Relaxed point defects in Ca2Ge7O16 (P-4b2)

Each is one defect in a periodic cell, named by the atoms that it adds and removes. Nearby atoms may have rearranged, and its site needn't be the most stable one. Unless it was free, the lattice is the bulk crystal's, which may come from another functional.

One interstitial Ru atom (Ca8Ge28O64Ru, charge +2), loosely relaxed in r2SCAN:
101
Lattice="0 0 9.3021 11.3727 0 0 0 11.3727 0" pbc="T T T"
Ge 7.22 1.496 0.003
Ca 3.866 1.885 0.029
Ge 9.922 7.294 0.003
Ge 4.14 9.859 0.009
Ca 7.502 9.436 0.073
O 1.652 2.302 0.949
O 8.201 0.266 1.015
O 2.483 5.227 0.983
O 9.517 8.803 1.046
O 7.66 2.975 1.12
O 11.339 4.321 1.142
O 8.962 6.076 1.071
O 0.092 7.047 1.109
O 3.716 8.351 1.074
O 3.224 11.121 1.065
O 5.723 1.316 1.179
O 5.643 9.989 1.211
O 4.972 4.101 1.519
O 6.512 7.314 1.556
O 0.668 10.226 1.569
O 10.579 1.453 1.724
Ge 6.482 3.567 2.304
Ge 3.603 4.935 2.318
Ge 0.001 5.713 2.27
Ge 4.959 7.86 2.255
Ge 10.63 9.366 2.309
Ge 5.716 11.357 2.33
Ge 7.869 6.484 2.401
Ge 2.207 10.696 2.443
Ge 9.051 0.7 2.496
Ge 0.718 2.048 2.501
O 4.101 6.471 3.042
O 7.347 4.929 3.104
O 9.662 10.566 3.22
O 1.728 0.828 3.306
O 7.108 0.07 3.443
O 2.995 3.688 3.437
O 1.364 5.681 3.416
O 10.078 5.76 3.479
O 4.396 11.344 3.494
O 8.684 2.012 3.625
O 5.985 2.524 3.64
O 0.253 3.277 3.644
O 8.402 7.687 3.6
O 11.146 8.242 3.569
O 5.426 8.866 3.631
O 2.703 9.429 3.563
Ca 3.868 1.876 4.629
Ca 9.447 3.903 4.642
Ge 1.586 4.214 4.571
Ge 9.919 7.283 4.64
Ca 1.944 7.556 4.594
Ge 7.195 1.576 4.712
Ca 7.631 9.548 4.669
Ge 4.227 9.835 4.672
O 2.007 2.705 5.61
O 2.52 5.382 5.643
O 8.17 0.307 5.727
O 8.969 6.054 5.727
O 0.063 6.969 5.736
O 3.28 11.092 5.684
O 5.712 1.339 5.849
O 7.623 3.068 5.771
O 3.757 8.354 5.751
O 9.522 8.796 5.766
O 5.729 10.022 5.829
O 10.521 1.674 5.993
O 0.039 4.212 5.954
O 0.87 9.775 6.13
O 4.908 4.128 6.283
O 6.451 7.19 6.262
Ge 0.66 2.304 6.667
Ge 11.303 5.704 6.94
Ge 10.728 9.35 6.942
Ge 9.27 0.851 6.989
Ge 6.446 3.592 6.996
Ge 4.928 7.774 6.959
Ge 2.192 10.635 6.982
Ge 5.706 11.354 6.992
Ge 3.485 4.896 7.054
Ge 7.878 6.46 7.07
O 1.525 0.844 7.562
O 7.359 4.914 7.816
O 3.972 6.462 7.779
O 10.161 10.876 7.812
O 1.282 5.515 8.082
O 10.022 5.756 8.142
O 4.34 11.364 8.134
O 8.698 1.989 8.22
O 2.902 3.62 8.181
O 8.404 7.698 8.233
O 11.15 8.196 8.211
O 7.044 11.35 8.155
O 5.994 2.49 8.299
O 0.166 2.833 8.342
O 5.356 8.869 8.278
O 2.618 9.479 8.264
Ca 2.003 7.42 9.155
Ru 0.333 0.959 9.265
Ca 9.347 3.932 9.285
Ge 1.427 4.069 9.29

One interstitial Ru atom (Ca8Ge28O64Ru, charge +4, atomic moments summing to 1.9 μB), loosely relaxed in r2SCAN:
101
Lattice="0 0 9.3021 11.3727 0 0 0 11.3727 0" pbc="T T T"
Ge 7.289 1.491 0.038
Ca 4.058 2.098 0.035
Ca 7.52 9.428 0.117
Ru 1.134 0.5 0.65
O 1.854 2.47 0.886
O 3.031 11.207 0.944
O 2.485 5.26 0.972
O 8.914 6.049 1.036
O 0.079 6.923 1.032
O 9.569 8.77 1.01
O 8.195 0.237 1.094
O 7.69 2.997 1.12
O 5.775 1.377 1.222
O 3.639 8.501 1.175
O 5.564 10.096 1.202
O 0.054 4.203 1.319
O 10.703 1.492 1.394
O 0.895 9.985 1.492
O 4.9 4.029 1.571
O 6.442 7.365 1.574
Ge 0.58 2.596 2.187
Ge 10.719 9.285 2.248
Ge 6.464 3.525 2.295
Ge 11.371 5.755 2.328
Ge 4.891 7.865 2.294
Ge 5.668 0.046 2.364
Ge 9.289 0.707 2.377
Ge 3.533 4.896 2.36
Ge 7.804 6.462 2.354
O 1.385 0.781 2.644
Ge 2.489 10.693 2.611
O 4.022 6.465 3.045
O 7.256 4.933 3.083
O 9.935 10.62 3.123
O 4.128 0.014 3.358
O 2.901 3.596 3.435
O 1.368 5.573 3.434
O 10.044 5.686 3.468
O 8.387 7.656 3.535
O 11.179 8.087 3.457
O 8.762 1.894 3.563
O 6.031 2.458 3.643
O 6.926 11.323 3.572
O 5.306 8.917 3.666
O 0.204 3.112 3.783
O 2.614 9.406 3.762
Ca 9.431 3.85 4.641
Ge 9.884 7.222 4.587
Ca 1.977 7.421 4.611
Ge 7.254 1.471 4.677
Ge 1.538 4.112 4.655
Ca 7.506 9.408 4.738
Ca 3.938 1.995 4.769
Ge 4.144 9.776 4.833
O 2.575 5.3 5.609
O 9.502 8.715 5.644
O 8.169 0.223 5.71
O 1.945 2.575 5.74
O 7.698 2.959 5.747
O 8.95 6.004 5.685
O 0.047 6.944 5.687
O 3.191 11.133 5.744
O 3.718 8.294 5.848
O 5.749 1.315 5.857
O 0.049 4.224 5.931
O 5.635 10.013 5.921
O 0.77 9.809 6.142
O 10.539 1.541 6.152
O 4.967 4.023 6.187
O 6.497 7.27 6.214
Ge 0.555 2.36 6.811
Ge 6.516 3.531 6.931
Ge 11.316 5.725 6.936
Ge 10.631 9.245 6.898
Ge 5.729 0.017 7.045
Ge 9.217 0.696 7.048
Ge 3.621 4.898 6.974
Ge 7.882 6.444 7.026
Ge 4.982 7.766 6.988
Ge 2.078 10.611 7.016
O 7.345 4.899 7.746
O 4.115 6.399 7.781
O 9.85 10.583 7.792
O 1.317 0.661 7.953
O 1.338 5.639 8.036
O 3.002 3.678 8.116
O 10.021 5.715 8.118
O 4.364 0.051 8.189
O 8.392 7.678 8.204
O 11.144 8.106 8.155
O 2.645 9.472 8.248
O 7.075 11.344 8.187
O 8.773 1.907 8.272
O 6.082 2.475 8.28
O 0.212 3.173 8.334
O 5.375 8.833 8.338
Ge 1.541 4.17 9.14
Ca 9.375 3.906 9.248
Ca 1.986 7.484 9.192
Ge 9.893 7.249 9.264
Ge 4.166 9.874 9.255

One interstitial Ru atom (Ca8Ge28O64Ru), loosely relaxed in r2SCAN:
101
Lattice="0 0 9.3021 11.3727 0 0 0 11.3727 0" pbc="T T T"
Ca 9.52 3.736 0.148
Ge 1.621 4.242 0.057
Ru 0.306 0.984 0.285
O 8.031 0.24 1.042
O 2.562 5.576 0.956
O 3.735 8.339 1.042
O 9.47 8.744 1.03
O 3.22 11.078 1.034
O 7.586 2.993 1.092
O 0.074 4.389 1.141
O 8.951 5.999 1.075
O 0.057 7.075 1.13
O 5.673 10.01 1.139
O 5.637 1.339 1.161
O 2.372 3.127 1.378
O 4.954 4.17 1.511
O 6.472 7.265 1.523
O 0.584 10.279 1.583
O 10.291 1.704 1.681
Ge 0.972 2.118 2.171
Ge 4.906 7.754 2.249
Ge 6.412 3.562 2.3
Ge 3.49 4.861 2.306
Ge 0.046 5.731 2.292
Ge 10.572 9.34 2.293
Ge 5.705 11.352 2.284
Ge 9.018 0.73 2.444
Ge 7.815 6.428 2.36
Ge 2.165 10.75 2.412
O 7.323 4.893 3.109
O 4.079 6.412 3.069
O 9.587 10.555 3.165
O 1.858 0.906 3.264
O 1.416 5.625 3.409
O 7.038 0.039 3.458
O 10.116 5.683 3.493
O 11.105 8.204 3.55
O 2.626 9.427 3.514
O 4.387 11.302 3.46
O 8.597 1.986 3.633
O 5.928 2.496 3.622
O 0.403 3.157 3.564
O 8.378 7.614 3.562
O 5.381 8.835 3.575
O 3.191 3.811 3.72
Ca 3.786 1.807 4.585
Ca 9.536 3.768 4.626
Ge 1.598 4.116 4.606
Ge 9.882 7.196 4.615
Ca 1.913 7.516 4.576
Ca 7.583 9.502 4.615
Ge 4.167 9.816 4.602
Ge 7.138 1.555 4.695
O 8.13 0.294 5.699
O 2.009 2.642 5.745
O 2.408 5.391 5.704
O 8.937 5.968 5.702
O 0.021 6.911 5.729
O 3.732 8.337 5.689
O 9.461 8.692 5.702
O 3.209 11.046 5.665
O 5.648 1.319 5.821
O 7.609 3.04 5.765
O 5.675 9.992 5.792
O 0.029 4.142 5.987
O 10.537 1.615 6.184
O 4.939 4.174 6.194
O 6.491 7.263 6.194
O 0.793 9.753 6.157
Ge 0.691 2.245 6.85
Ge 4.951 7.831 6.886
Ge 10.635 9.257 6.907
Ge 9.188 0.766 7.03
Ge 6.43 3.594 6.967
Ge 3.543 4.952 6.984
Ge 11.307 5.647 6.956
Ge 7.854 6.429 7.031
Ge 2.142 10.605 6.994
Ge 5.655 11.332 6.954
O 1.47 0.732 7.722
O 4.035 6.509 7.707
O 7.263 4.942 7.802
O 9.837 10.632 7.755
O 7.003 0.004 8.103
O 1.281 5.595 8.1
O 4.308 11.352 8.104
O 8.663 1.953 8.242
O 3.024 3.756 8.191
O 10.005 5.649 8.155
O 8.391 7.637 8.22
O 11.099 8.123 8.183
O 5.383 8.896 8.227
O 2.649 9.434 8.223
O 5.941 2.495 8.259
O 0.4 2.879 8.526
Ca 1.959 7.492 9.148
Ge 7.147 1.515 9.297
Ca 3.79 1.892 9.289
Ge 9.892 7.211 9.298
Ca 7.544 9.478 9.287
Ge 4.159 9.844 9.297

One interstitial Ru atom (Ca8Ge28O64Ru, charge +1, atomic moments summing to 0.9 μB), loosely relaxed in r2SCAN:
101
Lattice="0 0 9.3021 11.3727 0 0 0 11.3727 0" pbc="T T T"
Ge 7.224 1.505 0.005
Ca 3.918 1.972 0.02
Ca 7.526 9.463 0.009
Ca 9.464 3.849 0.065
Ge 1.606 4.196 0.065
Ru 0.316 0.895 0.229
O 8.125 0.234 1.042
O 2.558 5.504 0.991
O 9.489 8.759 1.026
O 3.148 11.142 1.006
O 7.652 2.988 1.109
O 8.942 6.025 1.052
O 0.068 7.048 1.12
O 3.711 8.394 1.056
O 5.721 1.349 1.188
O 0.053 4.348 1.151
O 5.64 10.036 1.152
O 2.271 2.97 1.306
O 4.949 4.114 1.507
O 6.487 7.331 1.501
O 0.596 10.26 1.576
O 10.439 1.557 1.732
Ge 0.9 2.129 2.221
Ge 4.932 7.841 2.232
Ge 6.445 3.553 2.288
Ge 3.571 4.93 2.334
Ge 0.046 5.715 2.292
Ge 7.811 6.457 2.342
Ge 10.586 9.323 2.301
Ge 5.722 11.362 2.311
Ge 2.173 10.737 2.428
Ge 9.035 0.679 2.501
O 7.295 4.926 3.08
O 4.137 6.47 3.061
O 1.786 0.898 3.242
O 9.614 10.519 3.212
O 1.405 5.645 3.429
O 7.08 0.046 3.454
O 10.105 5.681 3.478
O 8.384 7.629 3.548
O 11.122 8.185 3.547
O 2.646 9.439 3.532
O 4.376 11.335 3.456
O 8.647 1.989 3.631
O 5.967 2.511 3.633
O 0.377 3.189 3.586
O 5.399 8.89 3.583
O 3.174 3.814 3.663
Ca 3.811 1.841 4.599
Ca 9.536 3.796 4.644
Ge 1.609 4.141 4.601
Ge 9.879 7.19 4.604
Ca 1.907 7.543 4.595
Ca 7.578 9.49 4.644
Ge 4.179 9.845 4.628
Ge 7.168 1.573 4.708
O 8.137 0.299 5.698
O 2.013 2.651 5.728
O 2.426 5.394 5.709
O 8.922 5.975 5.686
O 0.023 6.908 5.727
O 3.74 8.358 5.699
O 9.462 8.677 5.698
O 3.202 11.077 5.671
O 5.671 1.345 5.833
O 7.641 3.046 5.78
O 5.675 10.032 5.807
O 0.039 4.137 6.014
O 10.543 1.617 6.14
O 0.794 9.725 6.117
O 4.947 4.176 6.22
O 6.487 7.286 6.213
Ge 0.676 2.273 6.818
Ge 4.945 7.844 6.907
Ge 10.642 9.238 6.894
Ge 9.22 0.758 7.008
Ge 6.454 3.614 6.972
Ge 3.546 4.956 7.007
Ge 11.336 5.659 6.961
Ge 7.866 6.456 7.027
Ge 2.113 10.595 6.965
Ge 5.674 11.365 6.977
O 1.406 0.712 7.703
O 4.028 6.518 7.727
O 9.866 10.627 7.734
O 7.302 4.955 7.805
O 4.323 0.032 8.125
O 7.031 0.01 8.121
O 1.294 5.57 8.122
O 10.018 5.689 8.134
O 3.017 3.74 8.194
O 8.411 7.668 8.208
O 11.13 8.132 8.185
O 5.361 8.927 8.24
O 2.634 9.458 8.218
O 8.757 1.924 8.271
O 6.021 2.509 8.279
O 0.377 2.829 8.527
Ca 1.98 7.479 9.159
Ge 9.907 7.235 9.292
Ge 4.13 9.896 9.287

One interstitial Ru atom (Ca8Ge28O64Ru, charge +3, atomic moments summing to 1 μB), loosely relaxed in r2SCAN:
101
Lattice="0 0 9.3021 11.3727 0 0 0 11.3727 0" pbc="T T T"
Ge 7.302 1.406 0.023
Ca 7.411 9.281 0.023
Ge 4.091 9.904 0.001
Ru 10.419 0.29 0.061
Ca 3.97 1.993 0.154
O 8.587 0.141 0.965
O 1.889 2.58 1.018
O 2.513 5.313 1.015
O 8.907 6.02 0.988
O 9.433 8.753 1.035
O 7.789 2.862 1.125
O 11.371 4.322 1.148
O 0.046 7.047 1.146
O 3.688 8.388 1.075
O 3.197 11.139 1.095
O 5.881 1.26 1.233
O 5.627 10.005 1.162
O 4.937 3.952 1.53
O 6.47 7.339 1.5
O 0.483 10.205 1.468
O 10.572 1.42 1.716
Ge 6.504 3.466 2.25
Ge 4.919 7.853 2.242
Ge 0.77 2.165 2.326
Ge 3.607 4.898 2.339
Ge 0.031 5.688 2.29
Ge 7.809 6.436 2.306
Ge 10.549 9.251 2.318
Ge 2.043 10.721 2.361
Ge 5.679 11.275 2.37
Ge 9.041 0.6 2.679
O 7.3 4.882 3.007
O 4.176 6.427 3.042
O 1.623 0.853 3.188
O 7.194 0.011 3.334
O 9.728 10.49 3.332
O 10.05 5.714 3.438
O 3.014 3.713 3.53
O 1.359 5.691 3.458
O 8.346 7.635 3.507
O 2.587 9.513 3.537
O 4.429 0.053 3.58
O 0.269 3.251 3.602
O 11.108 8.162 3.574
O 5.327 8.956 3.577
O 8.694 1.983 3.694
O 6.026 2.507 3.668
Ca 9.498 3.872 4.648
Ge 1.542 4.195 4.617
Ge 9.825 7.194 4.58
Ca 1.879 7.584 4.601
Ge 7.179 1.577 4.749
Ca 3.839 1.932 4.725
Ca 7.47 9.404 4.676
Ge 4.102 9.907 4.673
O 8.875 5.991 5.648
O 8.114 0.218 5.653
O 1.945 2.673 5.726
O 2.521 5.388 5.658
O 3.702 8.388 5.706
O 9.394 8.691 5.677
O 0.034 4.378 5.798
O 5.631 10.067 5.829
O 3.159 11.141 5.752
O 5.722 1.351 5.901
O 7.726 2.964 5.893
O 11.339 7.114 5.857
O 10.56 1.705 5.979
O 0.835 9.678 6.059
O 6.463 7.321 6.205
O 4.93 4.091 6.272
Ge 9.349 0.693 6.772
Ge 10.734 9.012 6.781
Ge 0.685 2.189 6.852
Ge 4.902 7.84 6.903
Ge 6.465 3.596 6.991
Ge 3.518 4.932 7.046
Ge 0.042 5.703 6.953
Ge 7.841 6.473 6.997
Ge 2.026 10.622 7.003
Ge 5.68 11.355 7.042
O 9.997 10.594 7.605
O 4.061 6.488 7.743
O 1.135 0.647 7.758
O 7.338 4.948 7.784
O 1.398 5.607 8.082
O 10.083 5.746 8.103
O 4.358 0.08 8.21
O 0.233 3.182 8.24
O 3.016 3.675 8.211
O 8.43 7.666 8.167
O 5.304 8.941 8.231
O 7.09 11.328 8.167
O 6.178 2.477 8.329
O 11.155 8.215 8.289
O 2.579 9.508 8.266
O 9.153 1.579 8.38
Ca 9.451 3.917 9.231
Ca 1.98 7.464 9.214
Ge 1.51 4.108 9.281
Ge 9.913 7.239 9.285
